Relaxed structures from a DFT study of one Al atom on free-standing pristine monolayer 1H-WS2

They can include metastable forms and reference structures, such as a clean host or a free molecule. Learned potentials proposed many of the starting structures, and made any amorphous part.

A slab (AlS54W27, net moment 1 μB), relaxed in r2SCAN+rVV10:
82
Lattice="14.2655 8.2362 0 -14.2655 8.2362 0 0 0 17" pbc="T T F"
S 1.588 0.917 6.044
S -6.346 3.663 6.036
S -3.175 3.653 6.044
S 0.003 3.653 6.044
S 3.174 3.663 6.036
S 6.346 3.664 6.036
S -11.101 6.413 6.044
S -7.929 6.408 6.033
S -4.756 6.403 6.033
S -1.586 6.398 6.036
S 1.584 6.403 6.032
S 4.757 6.408 6.033
S 7.929 6.413 6.044
S -3.171 9.146 6.037
S -0.001 9.146 6.037
S -9.507 9.154 6.036
S -6.338 9.153 6.033
S 3.167 9.153 6.033
S 6.335 9.154 6.037
S 9.505 9.154 6.044
S -4.747 11.897 6.044
S -1.586 11.892 6.044
S 1.575 11.897 6.044
S 4.748 11.9 6.036
S 11.098 6.408 6.074
S 12.68 9.147 6.074
S -0.005 14.644 6.074
W 0.024 1.834 7.613
W 3.178 1.835 7.602
W -7.931 4.58 7.595
W -4.761 4.578 7.598
W -1.586 4.572 7.602
W 1.589 4.578 7.598
W 4.759 4.58 7.595
W 7.928 4.578 7.602
W -12.667 7.341 7.613
W -9.507 7.324 7.598
W -6.341 7.321 7.593
W -3.172 7.315 7.595
W 0 7.315 7.595
W 3.169 7.321 7.593
W 6.335 7.324 7.598
W 9.494 7.341 7.613
W 12.68 7.321 7.632
W -7.92 10.068 7.595
W -4.756 10.061 7.598
W -1.586 10.056 7.602
W 1.584 10.061 7.598
W 4.748 10.069 7.595
W 7.915 10.072 7.602
W 11.07 10.069 7.613
W -3.161 12.789 7.613
W -0.01 12.789 7.613
W 3.165 12.814 7.602
S 1.608 0.929 9.179
S -1.586 0.955 9.18
S -6.35 3.669 9.159
S -3.18 3.672 9.164
S 0.008 3.672 9.164
S 3.178 3.669 9.159
S 6.34 3.661 9.157
S -11.082 6.408 9.164
S -7.924 6.407 9.157
S -4.758 6.407 9.157
S -1.586 6.405 9.157
S 1.586 6.407 9.156
S 4.752 6.407 9.156
S 7.91 6.408 9.164
S 11.06 6.387 9.18
S -6.341 9.149 9.157
S -3.174 9.139 9.159
S 0.002 9.139 9.159
S 3.169 9.149 9.156
S -9.499 9.155 9.159
S 6.327 9.155 9.159
S 9.485 9.165 9.179
S -4.761 11.883 9.164
S -1.586 11.869 9.179
S 1.589 11.883 9.164
S 4.753 11.897 9.157
S 0.033 14.622 9.18
Al 12.679 7.321 10.968

A slab (AlS54W27, net moment 1 μB), relaxed in r2SCAN+rVV10:
82
Lattice="14.2655 8.2362 0 -14.2655 8.2362 0 0 0 17" pbc="T T F"
S -3.177 3.662 5.987
S -0.001 3.659 5.996
S 3.175 3.662 5.988
S 6.345 3.662 5.987
S -11.1 6.408 5.995
S -7.93 6.409 5.988
S -4.759 6.407 5.985
S -1.588 6.4 5.988
S 1.586 6.399 5.988
S 4.757 6.407 5.985
S 7.928 6.409 5.989
S 11.097 6.407 5.996
S -3.17 9.148 5.985
S -0.001 9.147 5.986
S 3.168 9.148 5.984
S -12.676 9.151 6.01
S -9.507 9.157 5.989
S -6.34 9.153 5.985
S 6.338 9.152 5.985
S 9.506 9.157 5.989
S 12.674 9.152 6.012
S -4.75 11.899 5.988
S -1.586 11.891 5.989
S 1.583 11.891 5.989
S 4.749 11.899 5.987
S 7.918 11.899 5.987
S 0 14.638 6.006
W -4.761 4.579 7.549
W 4.759 4.579 7.549
W 7.929 4.576 7.548
W -6.342 7.324 7.546
W -3.172 7.319 7.546
W 0 7.317 7.547
W 3.17 7.32 7.546
W 6.34 7.323 7.546
W -7.919 10.069 7.549
W -4.754 10.065 7.546
W -1.587 10.059 7.548
W 1.585 10.059 7.548
W 4.752 10.065 7.546
W 7.918 10.069 7.549
W 6.334 12.813 7.547
W -3.194 1.845 7.553
W 0.001 1.842 7.56
W 3.19 1.845 7.552
W -1.594 4.573 7.553
W 1.591 4.573 7.553
W -9.511 7.325 7.553
W 9.508 7.327 7.553
W -3.168 12.81 7.553
W -0.002 12.79 7.551
W 3.167 12.811 7.553
W -1.594 15.546 7.561
W 1.593 15.547 7.562
S -3.184 3.672 9.116
S -0.001 3.674 9.119
S 3.181 3.672 9.115
S 6.347 3.663 9.109
S -11.086 6.399 9.12
S -7.923 6.407 9.109
S -4.759 6.411 9.107
S -1.589 6.406 9.108
S 1.587 6.406 9.108
S 4.757 6.41 9.108
S 7.921 6.407 9.109
S 11.084 6.399 9.12
S -3.172 9.146 9.108
S -0.001 9.145 9.108
S 3.17 9.147 9.108
S -12.669 9.154 9.118
S -9.496 9.157 9.113
S -6.337 9.151 9.108
S 6.335 9.151 9.108
S 9.494 9.157 9.114
S 12.667 9.156 9.116
S -4.755 11.894 9.109
S -1.59 11.881 9.113
S 1.588 11.881 9.112
S 4.754 11.894 9.109
S 7.916 11.9 9.108
S 0 14.63 9.123
Al -0.009 0.022 11.016

A slab (AlS54W27, net moment 1 μB), relaxed in r2SCAN+rVV10:
82
Lattice="14.2655 8.2362 0 -14.2655 8.2362 0 0 0 17" pbc="T T F"
S -6.326 3.652 6.037
S -3.156 3.651 6.044
S 3.193 3.652 6.043
S -7.913 6.398 6.037
S -4.741 6.397 6.037
S -1.571 6.387 6.044
S 1.607 6.387 6.044
S 4.778 6.397 6.037
S 7.95 6.399 6.037
S -9.497 9.148 6.044
S -6.324 9.142 6.033
S -3.152 9.137 6.033
S 0.018 9.132 6.037
S 3.189 9.137 6.033
S 6.361 9.142 6.033
S 9.533 9.148 6.045
S -7.903 11.888 6.037
S -4.734 11.887 6.033
S -1.567 11.88 6.037
S 1.603 11.88 6.037
S 4.771 11.887 6.033
S -3.144 14.631 6.044
S 0.018 14.626 6.043
S 3.179 14.631 6.044
S -1.564 0.906 6.072
S 0.018 3.645 6.072
S -12.665 9.142 6.073
W -3.166 1.839 7.613
W 0.018 1.819 7.63
W -4.745 4.569 7.602
W -1.591 4.567 7.613
W 1.628 4.567 7.612
W 4.782 4.57 7.602
W -9.496 7.312 7.602
W -6.327 7.314 7.596
W -3.156 7.312 7.599
W 0.018 7.305 7.602
W 3.193 7.312 7.598
W 6.363 7.314 7.596
W 9.532 7.312 7.602
W -1.568 10.049 7.596
W 1.604 10.049 7.596
W -11.062 10.075 7.612
W -7.903 10.058 7.598
W -4.737 10.055 7.594
W 4.773 10.055 7.594
W 7.939 10.058 7.599
W -6.316 12.803 7.596
W -3.152 12.795 7.598
W 0.018 12.79 7.602
W 3.188 12.796 7.598
W 6.353 12.803 7.596
W -1.557 15.523 7.613
W 1.594 15.523 7.612
S -3.175 3.663 9.179
S 0.019 3.688 9.179
S 3.212 3.663 9.178
S -7.909 6.396 9.157
S -4.746 6.403 9.159
S -1.576 6.405 9.164
S 1.612 6.405 9.164
S 4.782 6.403 9.159
S 7.945 6.395 9.158
S -12.628 9.12 9.179
S -9.479 9.143 9.164
S -6.32 9.142 9.157
S -3.154 9.141 9.157
S 0.018 9.139 9.158
S 3.191 9.141 9.157
S 6.356 9.142 9.157
S 9.515 9.143 9.164
S 12.665 9.12 9.18
S -7.895 11.889 9.159
S -4.737 11.883 9.157
S -1.57 11.874 9.159
S 1.606 11.873 9.159
S 4.773 11.883 9.157
S 7.932 11.889 9.159
S -3.156 14.618 9.164
S 0.019 14.604 9.178
S 3.193 14.618 9.164
Al 0.016 1.821 10.967

A slab (AlS54W27, net moment 1 μB), relaxed in r2SCAN+rVV10:
82
Lattice="14.2655 8.2362 0 -14.2655 8.2362 0 0 0 17" pbc="T T F"
S 3.174 3.976 6.837
S -7.76 6.263 6.85
S -0.254 14.438 6.838
S 1.629 1.209 6.901
S -3.145 3.616 6.936
S 6.299 3.649 6.939
S -0.002 3.743 6.939
S -4.726 6.348 6.931
S -1.604 6.405 6.928
S 7.893 6.384 6.931
S 1.551 6.521 6.92
S 4.767 6.502 6.926
S -6.403 9.111 6.94
S -3.246 9.095 6.927
S -0.058 9.148 6.931
S 9.536 9.107 6.934
S 3.164 9.174 6.933
S 6.359 9.157 6.928
S -4.83 11.844 6.935
S -1.714 11.778 6.912
S 1.539 11.823 6.93
S 7.981 11.821 6.926
S 4.772 11.861 6.934
S -3.264 14.572 6.926
S 3.262 14.57 6.942
S -9.623 9.101 6.995
S 12.723 9.096 6.958
W -0.004 1.921 8.5
W 3.134 2.355 8.5
W -4.726 4.519 8.5
W -1.592 4.592 8.501
W 7.875 4.554 8.5
W 1.582 4.739 8.5
W 4.762 4.699 8.5
W -9.206 7.056 8.5
W -6.304 7.253 8.5
W -3.186 7.284 8.5
W 9.473 7.276 8.5
W -0.043 7.351 8.501
W 3.159 7.378 8.5
W 6.346 7.352 8.5
W -11.423 8.167 8.499
W -7.978 10.049 8.5
W -4.821 10.013 8.5
W -1.68 9.998 8.501
W 1.548 10.037 8.501
W 7.958 10.021 8.5
W 11.124 10.019 8.5
W 4.772 10.056 8.5
W -0.143 12.6 8.5
W -3.251 12.741 8.5
W 3.148 12.701 8.5
W 6.417 12.733 8.5
Al 1.138 14.772 8.5
W -1.714 15.471 8.5
S -9.624 9.101 10.004
S 12.723 9.096 10.042
S 1.629 1.209 10.099
S -3.146 3.615 10.065
S 6.298 3.649 10.061
S -0.002 3.743 10.062
S -4.726 6.348 10.07
S -1.604 6.405 10.074
S 7.893 6.384 10.069
S 1.551 6.52 10.081
S 4.767 6.502 10.074
S -6.404 9.111 10.06
S -3.246 9.095 10.074
S -0.058 9.148 10.071
S 9.536 9.107 10.066
S 3.165 9.174 10.068
S 6.359 9.156 10.073
S -4.83 11.844 10.066
S -1.714 11.778 10.089
S 1.539 11.823 10.071
S 7.981 11.821 10.074
S 4.772 11.861 10.066
S -3.264 14.572 10.075
S 3.262 14.57 10.058
S 3.174 3.975 10.163
S -7.76 6.263 10.15
S -0.254 14.439 10.163

A slab (AlS54W27, net moment 1 μB), relaxed in r2SCAN+rVV10:
82
Lattice="14.2655 8.2362 0 -14.2655 8.2362 0 0 0 17" pbc="T T F"
S -4.745 6.396 6.735
S 4.745 6.398 6.737
S -6.356 9.145 6.73
S 6.356 9.145 6.732
S -3.172 9.161 6.735
S 3.171 9.162 6.732
S -3.133 3.628 6.82
S 3.134 3.636 6.817
S -6.318 3.651 6.751
S -0.002 3.701 6.769
S 6.317 3.654 6.752
S -7.931 6.404 6.758
S -1.581 6.407 6.769
S 1.579 6.41 6.768
S 7.931 6.403 6.763
S 11.069 6.39 6.776
S 9.562 9.146 6.814
S -9.558 9.152 6.807
S -0.003 9.169 6.752
S -4.764 11.897 6.759
S -1.579 11.924 6.808
S 1.569 11.923 6.804
S 4.76 11.897 6.755
S 3.193 14.626 6.779
S 0 14.683 7.028
S -1.495 0.868 7.109
S 1.511 0.878 7.076
W -7.907 4.564 8.312
W -4.747 4.587 8.324
W 4.745 4.589 8.325
W 7.903 4.562 8.316
W -6.328 7.317 8.298
W -3.178 7.338 8.303
W 3.176 7.34 8.302
W 6.326 7.318 8.3
W -0.001 7.35 8.322
W -7.92 10.058 8.318
W -4.772 10.053 8.298
W -1.601 10.061 8.322
W 1.597 10.06 8.319
W 4.769 10.054 8.297
W 7.921 10.056 8.32
W -3.204 1.853 8.434
W 3.203 1.855 8.427
W -1.554 4.621 8.389
W 1.551 4.626 8.387
W -9.489 7.294 8.369
W 9.491 7.287 8.377
W -3.223 12.805 8.373
W -0.002 12.762 8.419
W 3.212 12.8 8.367
W 0.018 2.175 8.539
W -1.817 15.365 8.521
W 1.803 15.393 8.508
Al -0.017 0.034 9.903
S -6.334 3.657 9.877
S -3.2 3.735 9.936
S 3.196 3.736 9.934
S 6.33 3.656 9.878
S -7.867 6.386 9.884
S -4.753 6.423 9.871
S 4.75 6.424 9.871
S 7.862 6.384 9.889
S -1.602 6.483 9.897
S 1.6 6.485 9.896
S -9.435 9.147 9.924
S -6.335 9.135 9.868
S 6.332 9.138 9.868
S 9.433 9.145 9.929
S -3.194 9.151 9.871
S -0.001 9.165 9.882
S 3.192 9.152 9.87
S -4.812 11.847 9.889
S -1.638 11.831 9.925
S 1.632 11.829 9.922
S 4.806 11.851 9.885
S 3.35 14.532 10.046
S 0 3.905 10.107
S -3.36 14.525 10.068
S -12.429 9.255 10.245
S 0.014 14.377 10.215
S 12.424 9.275 10.27

A slab (AlS54W27, net moment 1 μB), relaxed in r2SCAN+rVV10:
82
Lattice="14.2655 8.2362 0 -14.2655 8.2362 0 0 0 17" pbc="T T F"
S 1.577 1.195 6.544
S -0.028 3.738 6.736
S 3.189 3.737 6.735
S -3.176 3.666 6.774
S 6.34 3.668 6.771
S -7.931 6.401 6.819
S -4.75 6.408 6.779
S -1.584 6.441 6.787
S 4.746 6.441 6.786
S 7.914 6.409 6.779
S 1.581 6.455 6.788
S -9.488 9.113 6.773
S 12.652 9.109 6.781
S -6.335 9.156 6.778
S -3.164 9.167 6.803
S 0.015 9.188 6.843
S 3.149 9.188 6.843
S 6.328 9.167 6.804
S 9.501 9.157 6.781
S -4.745 11.902 6.797
S 7.909 11.901 6.797
S -0.107 14.536 6.786
S 3.27 14.534 6.784
S -3.169 14.637 6.824
S -1.552 11.905 6.887
S 4.717 11.903 6.884
S 1.579 11.935 6.957
W -12.682 7.487 7.816
W -3.172 1.833 8.337
W -0.014 1.888 8.257
W 3.18 1.884 8.254
W -4.753 4.576 8.345
W -1.591 4.599 8.334
W 1.581 4.604 8.317
W 4.754 4.599 8.331
W 7.917 4.576 8.344
W -6.323 7.327 8.345
W 9.486 7.327 8.347
W -7.929 10.07 8.332
W -7.911 4.571 8.393
W -9.508 7.297 8.403
W -3.174 7.326 8.353
W -0.003 7.334 8.373
W 3.166 7.334 8.372
W 6.336 7.326 8.353
W -4.765 10.07 8.356
W -1.599 10.051 8.402
W 1.582 10.068 8.449
W 4.762 10.052 8.402
W 7.928 10.07 8.358
W -3.193 12.806 8.395
W -1.592 15.527 8.412
W -0.027 12.815 8.528
W 3.189 12.812 8.523
S -12.683 9.094 9.687
S -1.561 0.95 9.882
S -6.312 3.655 9.931
S -3.163 3.663 9.9
S 0.003 3.664 9.872
S 3.161 3.662 9.869
S 6.326 3.662 9.897
S -7.854 6.42 9.928
S -4.748 6.402 9.911
S -1.594 6.404 9.919
S 1.582 6.395 9.92
S 4.757 6.403 9.917
S 7.91 6.401 9.911
S 11.012 6.418 9.932
S -3.205 9.134 9.935
S 6.367 9.134 9.935
S -9.539 9.187 9.878
S -6.356 9.158 9.908
S 9.518 9.158 9.912
S -4.792 11.891 9.931
S -0.02 9.127 9.975
S 3.184 9.127 9.975
S -1.661 11.831 9.989
S 4.823 11.834 9.988
S 1.582 11.862 10.059
Al 1.567 15.012 10.154
S -10.644 6.211 10.432
S -0.475 14.437 10.456
